Relaxed structures from a DFT study of an O vacancy in amorphous Ga-Zn oxide (Ga:Zn = 1:2)

They can include metastable forms and reference structures, such as a clean host or a free molecule. Learned potentials proposed many of the starting structures, and made any amorphous part.

A periodic cell (Ga24O83Zn48, charge +2), relaxed in HSE06:
155
Lattice="12.448 0 0 0 12.448 0 0 0 12.448" pbc="T T T"
Zn 8.97 2.815 0.049
Zn 6.133 10.546 0.035
O 6.5 0.066 0.079
Zn 6.668 4.519 0.137
Zn 12.334 10.449 0.139
Zn 9.342 9.047 0.222
Ga 8.35 12.301 0.19
O 11.365 12.096 0.279
O 10.647 5.907 0.405
Ga 11.653 4.361 0.473
Zn 4.818 7.375 0.458
O 10.783 2.796 0.635
Zn 11.86 7.375 0.792
O 3.055 12.303 0.805
Ga 2.471 1.57 0.931
O 7.162 2.809 0.885
O 2.981 7.673 0.877
Zn 12.011 1.378 0.973
O 4.023 2.56 1.093
O 5.854 8.995 1.134
Zn 5.661 1.422 1.193
O 6.152 6.05 1.225
Zn 7.344 7.587 1.227
Zn 2.235 10.672 1.539
O 0.461 4.805 1.676
O 8.964 12.078 1.86
O 8.823 8.446 1.991
O 1.182 1.899 2.247
O 0.355 10.711 2.183
Zn 10.801 11.527 2.211
O 0.051 7.848 2.544
Zn 2.563 7.375 2.739
Zn 7.358 2.683 2.833
Ga 5.045 9.45 2.754
O 3.469 10.354 2.927
O 6.394 0.977 3.006
Zn 4.181 3.148 3.029
Ga 1.026 3.78 3.052
Zn 6.182 5.581 3.065
Zn 7.566 11.873 3.127
O 9.198 2.721 3.16
O 11.422 0.664 3.264
O 2.745 4.391 3.333
O 4.497 7.731 3.322
Ga 12.364 9.469 3.44
O 6.322 10.501 3.51
O 10.581 10.035 3.626
O 5.966 3.815 3.711
Ga 9.235 8.625 3.71
Ga 0.7 0.961 3.804
Zn 11.975 6.439 3.769
Ga 9.947 1.36 4.111
Zn 3.437 11.893 4.066
O 3.832 1.563 4.157
O 11.831 4.591 4.19
Zn 9.941 4.095 4.25
O 7.017 6.814 4.265
O 1.651 6.852 4.407
O 10.18 7.21 4.497
O 1.045 2.581 4.655
O 1.585 12.136 4.668
Zn 5.604 0.96 4.788
O 8.95 12.4 4.779
Zn 2.817 5.394 4.941
Ga 5.39 7.407 4.939
O 0.478 9.421 5.215
O 8.353 9.366 5.157
Zn 9.799 10.75 5.336
Zn 6.473 10.332 5.406
Zn 8.472 6.392 5.453
Zn 2.806 2.36 5.557
O 10.507 2.372 5.554
Zn 6.699 3.703 5.585
O 8.522 4.451 5.585
O 4.564 5.933 5.607
O 4.668 11.804 5.606
Zn 12.153 3.413 5.735
Ga 1.137 7.828 5.899
O 5.374 8.855 5.96
O 6.833 1.729 6.098
Zn 0.897 11.175 6.18
Zn 10.688 7.96 6.34
Zn 8.249 0.48 6.556
O 2.798 4.17 6.561
O 12.221 6.884 6.689
Zn 9.494 3.341 6.971
Zn 3.882 9.338 7.015
O 10.313 9.821 6.988
O 7.367 11.17 7.005
Ga 3.623 12.257 7.046
O 8.963 7.307 7.108
O 2.467 7.981 7.119
Ga 4.382 5.037 7.201
O 2.709 1.389 7.271
O 5.75 3.891 7.306
Zn 8.299 9.207 7.269
O 2.483 10.805 7.312
O 11.981 12.092 7.401
O 12.374 2.947 7.565
O 9.537 1.466 7.875
Zn 5.926 2.051 7.854
Zn 1.808 3.251 7.932
Ga 11.473 1.358 7.99
O 10.213 4.782 8.012
Zn 11.956 5.521 8.096
O 4.973 0.352 8.268
Ga 11.221 10.663 8.351
Ga 6.116 11.303 8.37
O 4.98 9.922 8.509
O 3.991 6.083 8.629
Ga 9.183 6.2 8.553
Ga 2.442 7.071 8.686
O 1.115 5.857 9.089
O 7.883 9.118 9.207
O 12.404 9.536 9.186
Zn 1.763 10.296 9.214
Zn 3.043 1.136 9.319
O 7.551 5.925 9.278
Zn 8.572 1.171 9.526
O 6.972 2.258 9.521
O 2.152 2.843 9.745
O 10.088 11.308 9.673
O 7.24 11.965 9.703
O 11.781 1.424 9.827
Zn 7.133 4.154 9.897
O 10.31 6.776 9.966
O 2.634 8.413 10.01
O 2.297 11.93 10.014
Ga 8.441 10.581 10.085
Zn 7.147 7.596 10.24
Zn 4.551 9.119 10.166
Zn 11.664 8.16 10.382
Zn 4.542 5.808 10.468
Ga 0.585 2.5 10.639
Zn 6.054 0.92 10.709
Ga 1.287 5.451 10.928
Zn 10.862 0.191 10.973
O 4.178 1.263 11.009
O 5.524 4.252 11.04
O 5.323 7.529 10.987
O 12.434 4.188 11.189
O 4.632 10.625 11.348
O 9.072 1.044 11.433
O 2.969 5.077 11.421
Zn 3.861 3.275 11.462
O 8.475 4.483 11.511
Ga 9.418 6.073 11.499
Ga 3.378 11.927 11.475
O 0.647 7.116 11.582
Ga 2.076 8.281 11.848
O 8.284 7.494 11.89
O 8.247 10.522 11.933
O 1.121 1.672 12.15
O 11.174 8.944 12.169
O 1.707 10.02 12.189

A periodic cell (Ga24O83Zn48, charge +2), relaxed in r2SCAN:
155
Lattice="12.448 0 0 0 12.448 0 0 0 12.448" pbc="T T T"
Zn 8.975 2.816 0.041
Zn 6.117 10.558 0.025
O 6.487 0.077 0.061
Zn 6.67 4.511 0.127
Zn 12.346 10.47 0.118
Zn 9.357 9.059 0.212
Ga 8.344 12.316 0.188
O 11.358 12.101 0.279
O 10.651 5.935 0.398
Ga 11.645 4.38 0.5
Zn 4.802 7.367 0.468
O 10.781 2.807 0.654
Zn 11.871 7.399 0.769
O 3.067 12.312 0.774
Ga 2.475 1.582 0.924
O 7.173 2.808 0.886
O 2.963 7.671 0.866
Zn 11.998 1.379 1.011
O 4.032 2.568 1.099
O 5.846 8.997 1.112
Zn 5.656 1.429 1.185
O 6.153 6.052 1.203
Zn 7.346 7.592 1.216
Zn 2.252 10.682 1.515
O 0.439 4.852 1.72
O 8.967 12.114 1.864
O 8.835 8.448 1.971
O 0.373 10.729 2.161
Zn 10.798 11.524 2.199
O 1.203 1.928 2.259
O 0.114 7.865 2.508
Zn 2.516 7.378 2.727
Ga 5.04 9.459 2.738
Zn 7.372 2.666 2.837
O 3.476 10.39 2.916
O 6.384 0.971 3.003
Zn 6.206 5.545 3.035
Zn 4.174 3.13 3.055
Ga 1.044 3.791 3.071
Zn 7.57 11.871 3.128
O 11.44 0.686 3.228
O 9.209 2.731 3.178
O 2.764 4.417 3.322
O 4.466 7.742 3.303
Ga 12.397 9.488 3.431
O 6.347 10.48 3.492
O 10.602 10.04 3.605
O 5.972 3.797 3.71
Zn 12.005 6.431 3.704
Ga 9.247 8.626 3.693
Ga 0.715 0.979 3.818
Ga 9.972 1.364 4.118
Zn 3.443 11.924 4.064
O 3.823 1.579 4.222
O 11.841 4.605 4.218
O 7.042 6.819 4.201
Zn 9.964 4.109 4.258
O 1.626 6.828 4.413
O 10.213 7.21 4.477
O 1.061 2.598 4.683
O 1.58 12.116 4.65
Zn 5.611 0.957 4.797
O 8.965 12.398 4.769
Zn 2.839 5.403 4.944
Ga 5.41 7.403 4.892
O 8.367 9.371 5.139
O 0.489 9.417 5.215
Zn 9.818 10.754 5.325
Zn 8.479 6.392 5.414
Zn 6.468 10.347 5.393
O 10.557 2.354 5.576
Zn 6.717 3.683 5.57
O 8.531 4.451 5.576
O 4.606 5.916 5.582
O 4.701 11.768 5.588
Zn 2.785 2.363 5.663
Zn 12.179 3.456 5.772
Ga 1.123 7.814 5.909
O 5.411 8.832 5.949
O 6.863 1.715 6.089
Zn 0.919 11.177 6.185
Zn 10.689 7.966 6.326
Zn 8.276 0.463 6.563
O 2.811 4.202 6.594
O 12.214 6.912 6.769
Zn 9.487 3.322 6.961
Zn 3.904 9.299 6.993
O 10.324 9.828 6.975
O 7.395 11.15 6.995
O 8.947 7.312 7.075
O 2.5 7.924 7.09
Ga 3.664 12.214 7.051
Ga 4.438 5.042 7.193
Zn 8.297 9.215 7.246
O 2.712 1.313 7.281
O 5.791 3.875 7.305
O 2.51 10.753 7.298
O 12.009 12.11 7.393
O 12.402 3.012 7.601
Zn 5.933 2.025 7.843
O 9.55 1.461 7.871
Ga 11.505 1.389 7.97
O 10.165 4.769 8.021
Zn 1.746 3.662 8.092
Zn 11.888 5.542 8.145
O 5.024 0.32 8.258
Ga 11.24 10.675 8.335
Ga 6.151 11.272 8.376
Ga 9.143 6.21 8.53
O 5.005 9.887 8.491
O 4.027 6.066 8.639
Ga 2.462 7.036 8.671
O 1.177 5.71 9.031
O 7.906 9.111 9.198
O 12.422 9.528 9.157
Zn 1.779 10.288 9.191
Zn 2.954 1.174 9.252
O 7.517 5.939 9.279
Zn 8.585 1.173 9.522
O 6.977 2.254 9.515
O 10.114 11.302 9.677
O 7.266 11.96 9.707
O 11.773 1.434 9.821
O 2.136 2.886 9.773
Zn 7.135 4.149 9.871
O 10.33 6.766 9.928
O 2.633 8.394 9.981
O 2.268 11.944 9.979
Ga 8.466 10.572 10.091
Zn 7.138 7.619 10.24
Zn 4.551 9.119 10.157
Zn 11.649 8.182 10.348
Zn 4.569 5.811 10.488
Zn 6.033 0.913 10.678
Ga 0.564 2.502 10.657
O 4.152 1.281 10.947
Ga 1.299 5.436 10.939
Zn 10.87 0.194 10.97
O 5.529 4.235 11.03
O 5.321 7.539 10.996
O 12.422 4.2 11.209
O 4.634 10.65 11.306
O 9.082 1.055 11.429
Zn 3.851 3.26 11.419
O 2.986 5.083 11.435
Ga 3.368 11.952 11.431
O 8.482 4.483 11.495
Ga 9.424 6.077 11.479
O 0.641 7.113 11.526
Ga 2.074 8.281 11.824
O 8.295 7.506 11.872
O 8.25 10.527 11.942
O 11.187 8.957 12.142
O 1.098 1.659 12.162
O 1.716 10.028 12.159

A periodic cell (Ga24O83Zn48, charge +2), relaxed in HSE06:
155
Lattice="12.448 0 0 0 12.448 0 0 0 12.448" pbc="T T T"
Zn 8.976 2.817 0.042
Zn 6.14 10.55 0.03
O 6.507 0.069 0.074
Zn 6.674 4.522 0.132
Zn 12.34 10.451 0.134
Zn 9.348 9.049 0.217
Ga 8.357 12.304 0.185
O 11.373 12.099 0.273
O 10.655 5.91 0.399
Ga 11.66 4.364 0.466
Zn 4.825 7.377 0.454
O 10.789 2.799 0.628
Zn 11.867 7.377 0.787
O 3.061 12.307 0.798
Ga 2.478 1.574 0.925
O 7.168 2.812 0.879
O 2.987 7.676 0.871
Zn 12.018 1.382 0.968
O 4.03 2.564 1.087
O 5.86 8.998 1.129
Zn 5.668 1.424 1.188
O 6.159 6.053 1.22
Zn 7.351 7.591 1.222
Zn 2.242 10.676 1.533
O 0.47 4.806 1.666
O 8.971 12.081 1.854
O 8.831 8.448 1.986
O 1.189 1.903 2.241
O 0.361 10.715 2.177
Zn 10.808 11.531 2.206
O 0.06 7.851 2.539
Zn 2.568 7.38 2.733
Ga 5.052 9.454 2.748
Zn 7.366 2.685 2.827
O 3.476 10.36 2.92
O 6.402 0.979 3
Zn 4.189 3.153 3.022
Ga 1.033 3.784 3.045
Zn 6.194 5.582 3.06
Zn 7.573 11.876 3.122
O 9.205 2.723 3.156
O 11.43 0.668 3.259
O 2.752 4.395 3.327
O 4.501 7.736 3.316
Ga 12.371 9.473 3.435
O 6.33 10.503 3.505
O 10.588 10.038 3.621
O 5.974 3.817 3.706
Ga 9.242 8.628 3.705
Ga 0.707 0.965 3.798
Zn 11.981 6.443 3.765
Ga 9.955 1.363 4.107
O 3.839 1.567 4.15
Zn 3.444 11.9 4.059
Zn 9.948 4.099 4.244
O 11.839 4.595 4.182
O 7.024 6.82 4.259
O 1.657 6.855 4.403
O 10.187 7.213 4.492
O 1.053 2.586 4.648
O 1.591 12.14 4.662
Zn 5.612 0.965 4.782
O 8.958 12.403 4.775
Zn 2.824 5.398 4.935
Ga 5.396 7.411 4.932
O 0.486 9.424 5.209
O 8.361 9.37 5.153
Zn 9.806 10.753 5.33
Zn 8.478 6.396 5.448
Zn 6.478 10.336 5.4
Zn 2.813 2.365 5.55
O 10.515 2.376 5.549
Zn 6.706 3.707 5.579
O 8.529 4.455 5.579
O 4.571 5.936 5.6
O 4.676 11.808 5.599
Zn 12.161 3.418 5.729
Ga 1.143 7.831 5.895
O 5.38 8.858 5.954
O 6.84 1.732 6.093
Zn 0.904 11.179 6.174
Zn 10.694 7.963 6.335
Zn 8.255 0.482 6.55
O 2.805 4.174 6.555
O 12.227 6.887 6.684
Zn 9.5 3.345 6.965
Zn 3.888 9.342 7.009
O 10.32 9.824 6.983
O 7.373 11.174 6.999
Ga 3.629 12.26 7.039
O 8.969 7.31 7.102
O 2.474 7.984 7.114
Ga 4.389 5.041 7.194
O 2.715 1.392 7.264
O 5.757 3.894 7.3
Zn 8.305 9.21 7.263
O 2.49 10.809 7.306
O 11.988 12.096 7.394
O 12.381 2.951 7.559
Zn 5.933 2.055 7.848
O 9.543 1.47 7.869
Zn 1.815 3.251 7.924
Ga 11.479 1.361 7.982
O 10.219 4.786 8.006
Zn 11.963 5.521 8.09
O 4.978 0.356 8.262
Ga 11.228 10.666 8.345
Ga 6.122 11.307 8.365
Ga 9.189 6.204 8.547
O 4.986 9.926 8.504
O 3.998 6.087 8.623
Ga 2.448 7.074 8.681
O 1.121 5.86 9.083
O 7.889 9.121 9.201
O 12.411 9.54 9.181
Zn 1.77 10.3 9.208
Zn 3.053 1.138 9.312
O 7.557 5.928 9.273
Zn 8.579 1.174 9.52
O 6.979 2.262 9.515
O 2.16 2.846 9.738
O 10.095 11.312 9.667
O 7.246 11.969 9.698
O 11.788 1.426 9.82
Zn 7.14 4.158 9.891
O 10.316 6.78 9.961
O 2.641 8.416 10.005
O 2.305 11.934 10.008
Ga 8.448 10.584 10.079
Zn 7.154 7.599 10.234
Zn 4.558 9.123 10.161
Zn 11.67 8.163 10.376
Zn 4.549 5.811 10.463
Ga 0.593 2.503 10.631
Zn 6.063 0.924 10.705
Ga 1.294 5.453 10.922
Zn 10.869 0.194 10.967
O 4.186 1.267 11.004
O 5.531 4.255 11.034
O 5.33 7.532 10.982
O 12.441 4.191 11.182
O 4.639 10.629 11.343
O 9.079 1.047 11.427
O 2.975 5.08 11.414
Zn 3.868 3.277 11.455
O 8.482 4.487 11.506
Ga 9.424 6.077 11.494
Ga 3.385 11.93 11.469
O 0.654 7.119 11.576
Ga 2.083 8.284 11.842
O 8.29 7.497 11.885
O 8.254 10.525 11.927
O 1.128 1.677 12.144
O 11.18 8.946 12.165
O 1.713 10.023 12.183

A periodic cell (Ga24O83Zn48, charge +2), relaxed in r2SCAN:
155
Lattice="12.448 0 0 0 12.448 0 0 0 12.448" pbc="T T T"
Zn 8.914 2.709 0.012
O 8.078 7.306 0.04
Zn 6.361 4.238 0.132
Zn 6.115 10.339 0.083
Zn 12.159 10.39 0.102
O 6.374 12.355 0.088
Zn 9.246 8.941 0.213
O 11.26 12.079 0.212
Ga 8.242 12.188 0.22
Ga 11.76 4.282 0.372
Ga 8.965 5.713 0.413
O 10.786 5.851 0.369
O 10.754 2.786 0.587
Zn 4.859 7.154 0.617
O 3.17 12.363 0.706
Ga 2.446 1.611 0.836
O 7.036 2.542 0.766
Zn 11.922 7.344 0.754
O 3.998 2.605 0.94
O 3.006 7.607 0.927
Zn 11.948 1.331 0.975
Zn 5.492 1.265 1.224
Zn 2.201 10.799 1.288
O 5.471 5.445 1.424
O 5.764 8.875 1.352
O 0.73 4.589 1.455
O 8.877 12.029 1.888
Zn 7.31 7.861 2.017
O 0.367 10.812 2.033
O 8.607 5.205 2.145
O 8.824 8.985 2.067
O 1.224 1.825 2.213
Zn 10.719 11.538 2.229
Zn 4.357 4.011 2.325
O 0.236 7.87 2.449
Zn 7.496 2.516 2.643
Zn 2.429 7.751 2.79
O 3.093 10.005 2.78
O 6.384 0.875 2.929
Zn 6.843 5.274 2.898
Ga 4.87 9.505 2.878
Ga 1.019 3.73 3.014
O 11.398 0.719 3.171
Zn 7.526 11.764 3.214
O 9.226 2.615 3.289
Ga 0.078 9.535 3.315
O 2.837 4.071 3.528
Zn 9.794 4.452 3.516
O 6.019 3.647 3.641
Ga 0.681 0.926 3.74
O 4.33 7.933 3.725
Ga 9.57 8.715 3.667
O 10.825 10.129 3.712
O 6.127 10.522 3.706
Zn 12.089 6.467 3.843
O 11.811 4.534 3.942
O 7.108 6.978 3.872
O 10.263 7.09 4.143
Ga 10.016 1.336 4.255
O 1.671 6.712 4.386
Zn 2.555 10.612 4.548
Zn 5.855 1.614 4.571
O 0.985 2.546 4.652
Zn 3.056 5.502 4.822
O 1.35 12.11 4.784
O 9 12.318 4.803
Ga 5.596 7.326 4.886
O 1.033 9.36 4.871
O 4.072 1.362 5.055
O 8.568 9.295 5.079
Zn 2.841 2.762 5.25
O 8.543 4.628 5.245
Zn 8.705 6.566 5.235
Zn 6.84 10.089 5.416
Zn 6.716 3.989 5.528
O 4.847 5.782 5.518
Zn 9.878 10.712 5.496
Zn 12.037 3.54 5.615
O 10.65 2.177 5.789
Ga 1.189 7.815 5.844
O 7.082 1.972 6.048
O 3.768 10.887 5.998
O 5.908 8.486 6.297
Ga 3.826 0.206 6.435
Zn 8.237 0.472 6.537
O 12.187 6.932 6.523
Zn 0.906 0.054 6.573
Zn 9.277 3.414 6.624
O 2.912 4.251 6.592
O 7.222 11.27 6.911
Zn 4.138 9.261 6.979
O 10.642 9.917 7.019
O 8.793 7.258 7.053
Zn 10.692 8.035 7.139
O 2.54 8.089 7.077
O 2.375 1.034 7.246
Ga 4.507 5.074 7.217
O 5.949 4.025 7.363
O 12.369 3.272 7.523
Zn 7.353 8.442 7.626
O 11.815 12.421 7.586
Zn 6.13 2.156 7.807
O 4.978 0.516 7.904
O 9.333 1.57 7.868
Ga 11.22 1.746 7.912
O 10.051 4.659 7.893
Zn 1.75 3.689 8.023
Zn 11.846 5.524 7.997
Ga 5.987 11.425 8.265
Ga 11.229 10.861 8.44
Ga 9.167 6.123 8.52
O 4.122 6.223 8.571
Ga 2.494 7.1 8.622
O 5.055 9.89 8.552
O 1.232 5.739 8.893
O 10.743 7.054 9.014
Zn 3.033 1.014 9.087
O 7.615 5.96 9.418
O 7.803 8.892 9.438
O 12.319 9.731 9.403
Zn 8.54 1.062 9.505
O 7.005 2.271 9.564
O 2.182 2.756 9.655
O 9.909 11.391 9.653
O 7.103 11.926 9.67
O 11.597 1.601 9.79
Zn 7.194 4.162 9.935
Zn 1.591 10.204 9.984
Ga 8.305 10.528 10.031
O 2.473 11.827 9.962
O 2.68 8.326 10.051
Zn 4.63 9.024 10.192
Zn 11.58 8.136 10.342
Zn 4.554 5.833 10.453
Ga 0.575 2.459 10.552
Zn 7.265 7.389 10.688
Zn 6.181 1.014 10.826
O 4.26 1.232 10.797
Ga 1.267 5.448 10.792
Zn 10.77 0.283 10.937
O 5.449 4.184 10.877
Zn 3.75 3.217 11.137
O 12.44 4.168 11.052
O 5.347 7.467 11.148
O 2.946 5.066 11.283
Ga 3.618 11.982 11.381
O 8.93 0.963 11.456
O 0.631 7.076 11.493
O 4.529 10.415 11.511
O 8.271 4.425 11.74
Ga 2.122 8.136 11.893
O 8.135 10.414 11.903
O 1.055 1.617 12.086
O 11.07 8.831 12.127
O 1.544 9.89 12.052

A periodic cell (Ga24O83Zn48, charge +2), relaxed in HSE06:
155
Lattice="12.448 0 0 0 12.448 0 0 0 12.448" pbc="T T T"
Zn 8.912 2.697 0.02
O 8.082 7.299 0.032
Zn 6.351 4.229 0.122
Zn 6.146 10.315 0.109
Zn 12.166 10.368 0.121
O 6.386 12.335 0.105
Zn 9.245 8.926 0.223
O 11.283 12.069 0.219
Ga 8.246 12.172 0.22
Ga 11.756 4.279 0.318
Ga 8.958 5.712 0.42
O 10.774 5.837 0.357
O 10.768 2.778 0.537
Zn 4.865 7.166 0.606
O 7.02 2.529 0.749
O 3.173 12.366 0.732
Ga 2.454 1.615 0.835
Zn 11.925 7.314 0.787
Zn 11.973 1.337 0.938
O 3.014 7.602 0.945
O 4 2.597 0.96
Zn 5.484 1.248 1.226
Zn 2.204 10.799 1.307
O 0.706 4.581 1.418
O 5.479 5.449 1.416
O 5.779 8.857 1.382
O 8.877 12.001 1.881
Zn 7.321 7.833 2.04
O 0.37 10.806 2.046
O 8.825 8.96 2.078
O 1.214 1.827 2.191
O 8.582 5.255 2.159
Zn 10.728 11.544 2.223
Zn 4.336 4.046 2.277
O 0.226 7.863 2.487
Zn 7.446 2.533 2.637
Zn 2.423 7.753 2.804
O 3.116 10.029 2.794
O 6.379 0.871 2.931
Zn 6.817 5.272 2.921
Ga 4.877 9.5 2.892
Ga 0.974 3.762 2.986
O 11.389 0.725 3.157
O 9.21 2.626 3.193
Zn 7.525 11.764 3.213
Ga 0.073 9.532 3.319
O 2.809 4.136 3.473
Zn 9.779 4.453 3.504
Ga 0.664 0.945 3.715
O 6 3.647 3.66
O 4.318 7.949 3.746
Ga 9.565 8.723 3.678
O 10.824 10.126 3.709
O 6.121 10.527 3.719
O 11.807 4.547 3.946
O 7.07 6.968 3.907
Zn 12.069 6.492 3.97
Ga 9.977 1.356 4.185
O 10.229 7.096 4.159
O 1.668 6.755 4.428
Zn 2.556 10.658 4.539
Zn 5.845 1.583 4.573
O 1 2.568 4.598
Zn 3.018 5.517 4.841
O 1.355 12.163 4.78
O 8.989 12.337 4.78
Ga 5.562 7.331 4.916
O 1.034 9.41 4.872
Zn 2.907 2.811 5.034
O 4.057 1.348 5.05
O 8.572 9.318 5.085
Zn 8.672 6.554 5.23
O 8.543 4.612 5.257
Zn 6.845 10.097 5.429
O 4.79 5.807 5.546
Zn 9.884 10.734 5.477
Zn 12.027 3.477 5.592
Zn 6.729 3.955 5.555
O 10.589 2.186 5.707
Ga 1.204 7.887 5.862
O 3.699 10.939 6.048
O 7.031 1.956 6.061
O 5.894 8.506 6.308
Ga 3.798 0.252 6.458
Zn 8.249 0.507 6.512
O 2.915 4.162 6.541
O 12.168 6.999 6.457
Zn 0.895 0.038 6.563
Zn 9.371 3.459 6.627
O 7.19 11.327 6.895
O 8.775 7.244 7.049
Zn 4.135 9.312 6.997
O 10.635 9.945 7.016
Zn 10.65 8.065 7.108
O 2.529 8.157 7.108
Ga 4.449 5.041 7.214
O 2.342 1.063 7.301
O 5.913 4.029 7.364
O 12.388 3.094 7.475
Zn 7.334 8.409 7.639
O 11.839 12.39 7.618
Zn 6.122 2.173 7.828
Zn 1.838 3.099 7.756
O 4.941 0.534 7.934
O 9.364 1.575 7.869
O 10.167 4.715 7.864
Ga 11.233 1.689 7.973
Zn 11.908 5.655 8.002
Ga 5.985 11.448 8.264
Ga 9.212 6.13 8.511
Ga 11.229 10.84 8.457
O 4.086 6.215 8.55
Ga 2.497 7.148 8.636
O 5.057 9.92 8.57
O 1.162 5.928 8.937
O 10.727 7.131 9.002
Zn 3.11 0.943 9.152
O 7.677 5.938 9.42
O 7.782 8.896 9.438
O 12.325 9.746 9.435
Zn 8.545 1.044 9.494
O 7.026 2.267 9.564
O 2.217 2.702 9.628
O 9.901 11.382 9.654
O 7.109 11.927 9.665
O 11.621 1.577 9.827
Zn 7.206 4.161 9.953
Zn 1.604 10.188 10.019
Ga 8.298 10.523 10.031
O 2.525 11.786 10.008
O 2.704 8.34 10.088
Zn 4.643 9.035 10.209
Zn 4.539 5.831 10.426
Zn 11.605 8.135 10.37
Ga 0.608 2.469 10.531
Zn 7.277 7.369 10.679
O 4.298 1.208 10.849
Ga 1.264 5.471 10.756
Zn 6.219 1.023 10.854
O 5.447 4.186 10.861
Zn 10.765 0.264 10.955
O 0.012 4.17 11.014
Zn 3.743 3.222 11.079
O 5.358 7.449 11.135
O 2.934 5.061 11.251
Ga 3.658 11.96 11.431
O 8.924 0.947 11.457
O 0.64 7.075 11.537
O 4.553 10.393 11.557
O 8.265 4.417 11.763
Ga 2.127 8.13 11.919
O 8.145 10.405 11.899
O 1.09 1.638 12.069
O 1.552 9.881 12.081
O 11.073 8.815 12.16

A periodic cell (Ga24O83Zn48, charge +2), relaxed in r2SCAN:
155
Lattice="12.448 0 0 0 12.448 0 0 0 12.448" pbc="T T T"
O 6.384 0.112 0.098
Zn 9.024 2.817 0.085
Zn 6.023 10.603 0.08
Zn 9.384 9.147 0.179
Ga 8.234 12.406 0.211
Zn 6.759 4.565 0.335
O 11.479 12.065 0.269
O 10.73 5.916 0.438
Ga 2.697 1.47 0.555
Ga 11.654 4.348 0.573
Zn 4.941 7.366 0.582
O 2.805 12.121 0.674
O 10.811 2.767 0.751
Zn 11.835 7.479 0.764
O 3.102 7.694 0.826
Zn 12.137 1.401 0.975
O 7.256 2.789 0.991
O 4.103 2.54 1.196
O 5.968 9.073 1.214
Zn 5.715 1.433 1.345
Zn 7.456 7.686 1.281
O 6.287 6.134 1.361
Zn 2.445 10.624 1.792
O 8.895 12.331 1.873
O 0.38 4.691 1.968
O 8.912 8.688 1.977
O 1.463 1.768 2.123
Zn 10.675 11.68 2.066
O 1.303 9.277 2.389
O 11.587 7.608 2.741
Ga 1.505 3.522 2.803
Zn 2.62 7.837 2.751
O 4.064 10.9 2.766
Zn 7.549 2.55 2.915
Ga 5.348 9.611 2.883
O 8.97 5.866 3.026
O 11.504 0.799 3.129
O 6.445 0.904 3.121
Zn 4.495 3.276 3.051
Zn 6.97 5.594 3.144
O 2.986 4.452 3.214
Ga 9.684 7.557 3.154
Zn 7.694 11.845 3.292
O 4.418 8.088 3.444
O 11.015 10.439 3.418
Zn 12.388 5.951 3.477
Ga 12.337 9.229 3.513
O 9.25 2.626 3.64
Ga 0.77 0.992 3.73
O 6.238 3.858 3.716
O 6.747 10.303 3.853
Zn 9.682 4.433 4.105
Zn 3.547 12.182 4.054
O 3.954 1.729 4.226
Ga 10.127 1.218 4.336
O 1.55 6.885 4.299
O 1.069 2.681 4.503
O 6.926 6.973 4.474
O 1.609 12.056 4.485
O 11.426 4.921 4.701
Zn 2.792 5.459 4.814
O 9.658 8.265 4.843
Zn 5.692 1.086 4.909
O 9.085 12.171 4.855
Ga 5.277 7.479 4.976
Zn 9.84 10.287 4.971
O 0.311 9.326 5.333
Zn 2.829 2.475 5.554
Zn 12.108 3.466 5.639
Zn 6.724 3.708 5.637
O 4.436 6.012 5.614
Zn 6.108 10.53 5.628
Zn 8.306 6.538 5.667
O 4.659 11.927 5.703
O 8.459 4.548 5.781
O 10.814 1.971 5.889
Ga 1 7.707 5.925
O 5.325 8.862 6.123
Zn 0.81 11.172 6.05
O 6.936 1.68 6.241
O 2.687 4.252 6.487
Zn 10.651 7.992 6.507
Zn 8.319 0.32 6.603
Zn 9.436 3.308 6.933
O 12.119 6.872 6.856
Zn 3.747 9.311 7.039
O 10.079 9.9 6.989
O 2.387 7.909 7.092
O 7.292 11.078 7.121
Ga 3.525 12.307 7.132
O 2.585 1.416 7.187
O 5.589 3.816 7.219
Ga 4.292 5.048 7.163
O 2.401 10.81 7.203
O 8.88 7.395 7.302
O 11.984 12.089 7.365
O 12.359 3.154 7.56
Zn 8.249 9.277 7.56
Ga 11.392 1.43 7.771
O 9.407 1.451 7.923
Zn 5.9 2.061 7.916
Zn 1.806 3.231 7.88
Zn 11.945 5.236 7.992
O 10.117 4.674 8.125
Ga 11.117 10.722 8.29
O 4.849 0.416 8.406
O 4.788 10.029 8.534
Ga 6.012 11.342 8.503
Ga 9.165 6.134 8.628
O 3.958 6.039 8.654
Ga 2.38 7 8.669
Zn 1.653 10.266 8.999
O 1.032 5.83 9.109
O 12.306 9.544 9.115
O 7.513 5.916 9.36
O 7.697 9.205 9.406
Zn 2.992 1.142 9.541
Zn 8.456 1.264 9.566
O 11.71 1.46 9.703
O 6.82 2.31 9.651
O 2.086 2.862 9.691
O 10.054 11.308 9.715
O 7.149 12.046 9.788
O 2.221 11.856 9.923
Zn 7.126 4.177 10.046
O 10.299 6.759 10.015
O 2.628 8.364 9.959
Zn 4.6 9.021 10.111
Ga 8.38 10.682 10.18
Zn 11.67 8.108 10.289
Zn 7.17 7.567 10.355
Zn 4.549 5.849 10.493
Ga 0.512 2.508 10.557
Zn 5.834 1.002 10.813
Zn 10.837 0.262 10.934
Ga 1.253 5.432 10.918
O 5.342 7.533 11.06
O 3.989 1.492 11.225
O 5.578 4.394 11.243
O 12.435 4.167 11.303
O 4.591 10.546 11.312
O 9.071 1.08 11.446
O 2.947 5.128 11.449
Ga 2.974 11.328 11.48
Zn 3.931 3.437 11.602
O 8.517 4.484 11.598
Ga 9.46 6.073 11.566
O 0.649 7.111 11.634
Ga 2.162 8.185 11.806
O 8.359 7.523 11.936
O 8.228 10.616 12.019
O 1.106 1.671 12.061
O 11.216 8.992 12.09
O 1.731 9.97 12.05
Zn 12.391 10.493 12.242
